Relaxed crystal structures

FeBe3 (P-4m2), relaxed in r2SCAN:
{"group": "P-4m2", "cell": {"a": 4.176, "c": 5.881}, "sites": [["Be", "1a", 0, 0, 0], ["Fe", "1c", 0.5, 0.5, 0.5], ["Fe", "2g", 0, 0.5, 0.2499], ["Be", "4j", 0.2518, 0, 0.3759], ["Be", "4k", 0.2544, 0.5, 0.8743]]}

FeBe3 (P4/mmm), relaxed in r2SCAN:
{"group": "P4/mmm", "cell": {"a": 3.172, "c": 10.056}, "sites": [["Fe", "2g", 0, 0, 0.1538], ["Fe", "1d", 0.5, 0.5, 0.5], ["Be", "2h", 0.5, 0.5, 0.1763], ["Be", "2f", 0, 0.5, 0], ["Be", "4i", 0, 0.5, 0.331], ["Be", "1b", 0, 0, 0.5]]}

FeBe3 (I4/mmm), relaxed in r2SCAN:
{"group": "I4/mmm", "cell": {"a": 3.223, "c": 19.61}, "sites": [["Fe", "2a", 0, 0, 0], ["Fe", "4e", 0, 0, 0.1631], ["Be", "2b", 0, 0, 0.5], ["Be", "4e", 0, 0, 0.3299], ["Be", "8g", 0, 0.5, 0.0828], ["Be", "4d", 0, 0.5, 0.25]]}

FeBe3 (R-3m), relaxed in r2SCAN:
{"group": "R-3m", "cell": {"a": 4.574, "c": 16.986}, "sites": [["Fe", "3a", 0, 0, 0], ["Fe", "6c", 0, 0, 0.2244], ["Be", "9e", 0.5, 0, 0], ["Be", "18h", 0.5004, 0.4996, 0.2219]]}
